Relaxed point defects in BaThS3 (Pnma)

Each is one defect in a periodic cell, named by the atoms that it adds and removes. Nearby atoms may have rearranged, and its site needn't be the most stable one. Unless it was free, the lattice is the bulk crystal's, which may come from another functional.

One S vacancy (Ba16S47Th16, charge +2), relaxed in r2SCAN:
79
Lattice="7.7038 -8.6683 0 7.7038 8.6683 0 0 0 16.5227" pbc="T T T"
Th 5.692 -5.428 0.699
Th 5.661 -1.082 0.727
Th 13.395 -1.078 0.699
Th 5.662 3.246 0.729
S 8.71 -5.426 0.769
S 1.006 -1.08 0.769
S 8.69 -1.077 0.796
S 8.691 3.241 0.797
S 3.974 -3.272 1.518
S 11.678 -3.234 1.518
S 3.946 1.083 1.475
S 11.684 1.082 1.5
S 6.497 -5.441 3.327
Ba 8.766 -3.216 3.267
S 14.202 -1.063 3.326
Ba 1.155 1.082 3.278
Ba 8.745 1.082 3.291
Ba 8.767 5.379 3.268
S 6.401 -1.046 3.368
S 6.402 3.209 3.369
Ba 4.929 -3.298 4.832
Ba 4.93 5.462 4.83
S 10.311 -5.346 4.945
S 2.608 -1.159 4.944
S 10.303 -1.069 4.891
Ba 12.64 1.081 4.851
S 10.304 3.232 4.892
Ba 4.906 1.082 5.093
S 7.744 -3.108 6.716
S 7.742 5.267 6.715
S 7.825 1.083 6.765
S 8.011 -7.585 6.876
S 4.929 -5.434 7.421
S 12.632 -1.074 7.421
Th 9.379 -5.209 7.454
Th 1.673 -1.299 7.453
Th 9.617 -1.029 7.502
Th 9.617 3.194 7.503
S 4.518 -0.773 7.945
S 4.521 2.934 7.945
Th 5.806 -3.214 8.984
S 10.553 -3.171 9.012
Th 13.62 1.079 8.98
S 10.553 5.333 9.014
Th 5.807 5.376 8.983
S 10.591 1.082 9.071
Th 6.238 1.079 9.153
S 7.642 -5.388 9.724
S 7.643 7.55 9.727
S 7.676 -1.198 9.785
S 7.675 3.357 9.783
S 4.997 1.08 11.536
Ba 10.494 -5.342 11.604
S 5.13 -3.275 11.578
Ba 2.79 -1.164 11.604
Ba 10.508 -1.061 11.634
S 12.879 1.082 11.571
Ba 10.506 3.224 11.635
S 5.131 5.438 11.578
S 1.291 1.081 13.104
Ba 6.653 -5.422 13.216
S 8.953 -3.227 13.171
Ba 6.601 -1.082 13.224
Ba 14.358 -1.083 13.215
S 8.924 1.081 13.162
Ba 6.602 3.245 13.222
S 8.954 5.39 13.17
S 3.728 -1.103 14.98
S 11.433 -1.077 15
S 11.434 3.241 15.001
S 3.729 3.266 14.981
S 6.701 -3.245 15.722
S 6.689 1.082 15.724
S 14.42 1.081 15.687
S 6.701 5.408 15.721
Th 9.725 -3.245 15.794
Th 2.032 1.081 15.752
Th 9.721 1.082 15.792
Th 9.725 5.408 15.792

One S vacancy (Ba16S47Th16), relaxed in r2SCAN:
79
Lattice="7.7038 -8.6683 0 7.7038 8.6683 0 0 0 16.5227" pbc="T T T"
Th 5.68 -5.419 0.713
Th 5.669 -1.083 0.723
Th 13.384 -1.087 0.714
Th 5.669 3.246 0.723
S 8.7 -5.421 0.796
S 0.995 -1.084 0.795
S 8.693 -1.083 0.808
S 8.693 3.247 0.808
S 3.966 -3.255 1.501
S 11.67 -3.25 1.502
S 3.956 1.082 1.495
S 11.676 1.081 1.502
S 6.441 -5.414 3.34
Ba 8.771 -3.246 3.325
S 14.145 -1.094 3.341
Ba 1.077 1.08 3.329
Ba 8.763 1.081 3.337
Ba 8.772 5.407 3.325
S 6.421 -1.074 3.355
S 6.421 3.236 3.355
S 10.305 -5.413 4.911
Ba 4.927 -3.251 4.947
S 2.601 -1.095 4.913
S 10.302 -1.088 4.914
Ba 12.636 1.081 4.925
S 10.302 3.25 4.914
Ba 4.927 5.412 4.946
Ba 4.919 1.081 5.006
S 7.833 1.082 6.744
S 7.844 -7.588 6.78
S 7.79 -3.233 6.752
S 7.79 5.395 6.752
S 4.875 -5.426 7.454
Th 9.528 -5.408 7.515
Th 1.825 -1.098 7.516
Th 9.559 -1.092 7.539
S 12.579 -1.081 7.453
Th 9.559 3.256 7.539
S 4.724 -1 7.634
S 4.724 3.163 7.634
Th 5.884 -3.251 8.983
Th 5.992 1.082 9.011
Th 13.613 1.081 8.979
Th 5.884 5.413 8.982
S 10.565 -3.227 9.056
S 10.567 1.082 9.057
S 10.564 5.39 9.056
S 7.627 -5.43 9.776
S 7.628 -1.112 9.783
S 7.628 3.275 9.782
S 7.626 7.592 9.776
Ba 10.473 -5.404 11.533
Ba 2.77 -1.102 11.534
S 5.026 1.081 11.543
S 5.118 -3.255 11.601
Ba 10.503 -1.079 11.599
S 12.84 1.082 11.597
Ba 10.503 3.243 11.599
S 5.119 5.418 11.6
Ba 6.651 -5.419 13.183
S 8.968 -3.247 13.172
Ba 6.611 -1.075 13.176
Ba 14.354 -1.085 13.182
S 1.283 1.082 13.152
S 8.954 1.082 13.173
Ba 6.611 3.237 13.176
S 8.967 5.41 13.171
S 3.732 -1.089 15.01
S 11.434 -1.081 15.014
S 11.433 3.244 15.013
S 3.732 3.252 15.01
S 6.702 -3.247 15.714
S 6.695 1.081 15.712
S 14.411 1.081 15.706
S 6.702 5.41 15.713
Th 9.724 -3.251 15.795
Th 2.024 1.082 15.781
Th 9.719 1.082 15.801
Th 9.724 5.414 15.794

One S vacancy (Ba16S47Th16, charge +1, atomic moments summing to 0.4 μB), loosely relaxed in r2SCAN:
79
Lattice="7.7038 -8.6683 0 7.7038 8.6683 0 0 0 16.5227" pbc="T T T"
Th 5.684 -5.422 0.71
Th 5.667 -1.082 0.724
Th 13.387 -1.084 0.71
Th 5.667 3.245 0.724
S 8.703 -5.422 0.787
S 0.999 -1.084 0.786
S 8.693 -1.081 0.802
S 8.693 3.244 0.802
S 3.97 -3.26 1.51
S 11.674 -3.246 1.51
S 3.954 1.082 1.492
S 11.678 1.082 1.501
S 6.46 -5.419 3.335
Ba 8.772 -3.235 3.3
S 14.164 -1.088 3.335
Ba 1.105 1.08 3.311
Ba 8.766 1.081 3.313
Ba 8.772 5.397 3.3
S 6.419 -1.063 3.358
S 6.419 3.224 3.358
S 10.299 -5.388 4.937
Ba 4.93 -3.262 4.906
S 2.596 -1.118 4.937
S 10.306 -1.084 4.904
Ba 12.636 1.081 4.89
S 10.306 3.246 4.904
Ba 4.93 5.423 4.906
Ba 4.91 1.081 5.024
S 7.86 1.081 6.74
S 7.84 -7.587 6.768
S 7.791 -3.204 6.751
S 7.792 5.367 6.752
S 4.89 -5.422 7.442
S 12.594 -1.084 7.442
Th 9.446 -5.378 7.509
Th 1.743 -1.127 7.509
Th 9.599 -1.073 7.524
Th 9.599 3.235 7.524
S 4.674 -0.891 7.74
S 4.673 3.053 7.74
Th 5.843 -3.235 8.983
S 10.557 -3.228 9.03
Th 13.605 1.081 8.981
Th 5.843 5.397 8.983
S 10.556 5.391 9.03
Th 6.156 1.082 9.055
S 10.586 1.081 9.065
S 7.606 -5.407 9.764
S 7.661 -1.156 9.785
S 7.662 3.319 9.785
S 7.605 7.57 9.763
S 5.012 1.081 11.504
Ba 10.47 -5.376 11.566
S 5.121 -3.256 11.59
Ba 2.765 -1.13 11.566
Ba 10.506 -1.074 11.616
S 12.855 1.082 11.591
Ba 10.506 3.238 11.617
S 5.121 5.419 11.59
S 1.284 1.082 13.14
Ba 6.647 -5.418 13.202
S 8.959 -3.236 13.174
Ba 6.604 -1.075 13.199
Ba 14.351 -1.086 13.202
S 8.941 1.081 13.169
Ba 6.604 3.238 13.198
S 8.959 5.399 13.174
S 3.729 -1.094 14.994
S 11.434 -1.081 15.007
S 11.434 3.244 15.007
S 3.729 3.257 14.994
S 6.701 -3.245 15.718
S 6.694 1.081 15.716
S 14.414 1.081 15.702
S 6.701 5.408 15.718
Th 9.724 -3.249 15.797
Th 2.027 1.081 15.776
Th 9.721 1.081 15.798
Th 9.724 5.412 15.797
